Relaxed structures: Pnma AlO2H(100) on F-43m InP(110)

2 cells of AlO2H(100) on 1 of InP(110), with [001] along [1-10]; the film is strained by +3.9% and −4.5% in the plane and +0.4% along its normal. The learned potential PET-MAD placed the film on the substrate, for up to three pairs of terminations. DFT then relaxed up to 6 Å on each side of the interface, with the rest of the substrate held and the rest of the film rigid, and the same atoms of each slab alone.

The interface (16 Al, 16 H, 11 In, 32 O and 11 P atoms), relaxed in r2SCAN+rVV10:
86
Lattice="4.162 0 0 0 5.886 0 0 0 56" pbc="T T F"
P 2.079 4.235 7.35
In 4.16 5.468 8.011
In 2.084 2.93 9.57
P 0.002 1.466 9.67
P 2.082 4.383 11.704
In 0.002 5.865 11.764
P 0 1.472 13.81
In 2.081 2.943 13.81
In 0 0 15.891
P 2.081 4.415 15.891
P 0 1.472 17.972
In 2.081 2.943 17.972
In 0 0 20.053
P 2.081 4.415 20.053
P 0 1.472 22.134
In 2.081 2.943 22.134
P 2.079 4.404 24.224
In 4.16 5.877 24.199
P 4.157 1.494 26.271
In 2.072 2.945 26.329
In 4.155 5.604 28.045
P 2.083 4.291 28.465
H 3.411 2.975 29.919
O 4.143 0.084 30.347
O 0.113 2.91 30.357
H 3.196 0.059 30.661
Al 0.885 4.382 31.276
Al 0.83 1.509 31.364
O 1.917 0.015 31.75
O 1.887 2.935 31.851
O 3.952 1.462 32.811
O 3.969 4.434 32.753
Al 2.957 2.954 33.296
Al 2.942 5.885 33.306
H 0.961 1.474 33.843
H 0.972 4.424 33.788
O 1.905 1.464 34.176
O 1.91 4.431 34.156
O 3.633 2.941 35.127
O 3.633 5.884 35.127
H 0.402 0.028 35.514
H 0.402 2.971 35.514
Al 2.587 1.482 35.973
Al 2.587 4.425 35.973
O 1.575 0.012 36.527
O 1.575 2.954 36.527
O 3.655 1.48 37.473
O 3.655 4.423 37.473
Al 0.506 0.007 38.026
Al 0.506 2.95 38.026
H 2.487 1.488 38.491
H 2.487 4.431 38.491
O 1.555 1.46 38.875
O 1.555 4.403 38.875
O 4.002 0.012 39.833
O 4.002 2.955 39.833
H 3.072 2.931 40.217
H 3.072 5.874 40.217
Al 0.889 1.467 40.682
Al 0.889 4.41 40.682
O 1.903 2.937 41.228
O 1.903 5.88 41.228
O 3.982 1.46 42.18
O 3.982 4.404 42.18
Al 2.969 2.933 42.729
Al 2.969 5.877 42.729
H 0.985 1.447 43.195
H 0.985 4.39 43.195
O 1.916 1.479 43.578
O 1.916 4.422 43.578
O 3.641 2.939 44.536
O 3.641 5.882 44.536
H 0.416 2.941 44.894
H 0.416 5.884 44.894
Al 2.602 1.47 45.403
Al 2.602 4.413 45.403
O 1.587 2.942 45.918
O 1.587 5.885 45.918
O 3.631 1.47 46.904
O 3.631 4.413 46.904
Al 0.532 2.942 47.36
Al 0.532 5.885 47.36
O 1.205 1.47 48.426
O 1.205 4.413 48.426
H 2.135 1.467 48.674
H 2.135 4.41 48.674

The strained slab of Pnma AlO2H(100) alone (16 Al, 16 H and 32 O atoms), relaxed in r2SCAN+rVV10:
64
Lattice="4.162 0 0 0 5.886 0 0 0 32" pbc="T T F"
H 3.563 2.951 6.546
O 0.233 2.952 7.024
O 0.083 0.008 7.114
H 3.278 0.008 7.221
Al 0.848 1.482 8.108
Al 0.848 4.421 8.109
O 1.931 0.009 8.55
O 1.893 2.952 8.604
O 3.958 1.479 9.56
O 3.959 4.425 9.561
Al 2.946 0.009 10.078
Al 2.945 2.952 10.074
H 0.965 1.484 10.598
H 0.966 4.426 10.598
O 1.906 1.475 10.944
O 1.906 4.432 10.944
O 3.63 0.002 11.904
O 3.63 2.945 11.904
H 0.4 0.033 12.29
H 0.4 2.975 12.29
Al 2.585 1.486 12.749
Al 2.585 4.429 12.749
O 1.572 0.016 13.303
O 1.572 2.959 13.303
O 3.653 1.484 14.249
O 3.653 4.427 14.249
Al 0.503 0.011 14.803
Al 0.503 2.954 14.803
H 2.485 1.492 15.268
H 2.485 4.435 15.268
O 1.552 1.464 15.651
O 1.552 4.407 15.651
O 4 0.016 16.61
O 4 2.959 16.61
H 3.07 2.935 16.994
H 3.07 5.878 16.994
Al 0.887 1.472 17.458
Al 0.887 4.415 17.458
O 1.9 2.942 18.004
O 1.9 5.885 18.004
O 3.979 1.465 18.956
O 3.979 4.408 18.956
Al 2.967 2.938 19.506
Al 2.967 5.881 19.506
H 0.983 1.451 19.971
H 0.983 4.394 19.971
O 1.914 1.484 20.354
O 1.914 4.426 20.354
O 3.639 0 21.312
O 3.639 2.943 21.312
H 0.414 0.002 21.671
H 0.414 2.945 21.671
Al 2.599 1.474 22.18
Al 2.599 4.417 22.18
O 1.585 0.003 22.695
O 1.585 2.946 22.695
O 3.629 1.474 23.681
O 3.629 4.417 23.681
Al 0.53 0.003 24.136
Al 0.53 2.946 24.136
O 1.203 1.474 25.202
O 1.203 4.417 25.202
H 2.133 1.472 25.45
H 2.133 4.415 25.45
